Relaxed structures: P4/nmm CuMnAs(100) on P-3m1 MgCl2(0001)

1 cell of CuMnAs(100) on 2 of MgCl2(0001), with [010] along [11-20]; the film is strained by −0.1% and −4.3% in the plane and +2.4% along its normal. The learned potential PET-MAD placed the film on the substrate, for up to three pairs of terminations. DFT then relaxed up to 6 Å on each side of the interface, with the rest of the substrate held and the rest of the film rigid, and the same atoms of each slab alone.

The interface (7 As, 16 Cl, 7 Cu, 8 Mg and 7 Mn atoms), relaxed in r2SCAN+rVV10:
45
Lattice="3.6148 0 0 0 6.261 0 0 0 48" pbc="T T F"
Cl 1.804 1.04 6.669
Cl 3.611 4.17 6.669
Mg 1.801 3.126 8.047
Mg 3.608 6.256 8.047
Cl 3.61 2.082 9.412
Cl 1.803 5.213 9.412
Cl 1.807 1.044 12.505
Cl 0 4.174 12.505
Mg 0 0 13.871
Mg 1.807 3.13 13.871
Cl 0 2.087 15.237
Cl 1.807 5.218 15.237
Cl 1.807 1.044 18.349
Cl 0 4.174 18.349
Mg 0 0 19.716
Mg 1.807 3.13 19.716
Cl 0 2.087 21.082
Cl 1.807 5.218 21.082
Cl 1.82 1.036 24.046
Cl 0.014 4.215 24.063
Mg 0.013 0.027 25.434
Mg 1.822 3.139 25.401
Cl 0.015 2.115 26.724
Cl 1.821 5.238 26.83
As 1.826 2.589 29.77
Cu 0.019 0.971 29.913
Mn 1.826 5.179 29.904
Mn 0.018 3.126 31.608
As 0.019 5.599 31.725
Cu 1.826 1.065 31.765
Cu 0.019 1.007 33.609
As 1.826 2.695 33.613
Mn 1.826 5.149 33.601
Cu 1.826 1.018 35.504
Mn 0.019 3.145 35.504
As 0.019 5.626 35.504
Cu 0.019 1.018 37.438
As 1.826 2.671 37.438
Mn 1.826 5.152 37.438
Cu 1.826 1.018 39.372
Mn 0.019 3.145 39.372
As 0.019 5.626 39.372
Cu 0.019 1.018 41.307
As 1.826 2.671 41.307
Mn 1.826 5.152 41.307

The strained slab of P4/nmm CuMnAs(100) alone (7 As, 7 Cu and 7 Mn atoms), relaxed in r2SCAN+rVV10:
21
Lattice="3.6148 0 0 0 6.261 0 0 0 25.6" pbc="T T F"
As 1.826 2.575 6.973
Cu 0.019 0.978 7.18
Mn 1.827 5.159 7.208
Mn 0.019 3.129 8.861
Cu 1.826 1.09 9.033
As 0.019 5.612 9.015
Cu 0.019 1.01 10.901
As 1.826 2.694 10.896
Mn 1.826 5.151 10.899
Cu 1.827 1.015 12.8
Mn 0.019 3.142 12.8
As 0.019 5.623 12.8
Cu 0.019 1.015 14.734
As 1.827 2.668 14.734
Mn 1.827 5.149 14.734
Cu 1.827 1.015 16.669
Mn 0.019 3.142 16.669
As 0.019 5.623 16.669
Cu 0.019 1.015 18.603
As 1.827 2.668 18.603
Mn 1.827 5.149 18.603
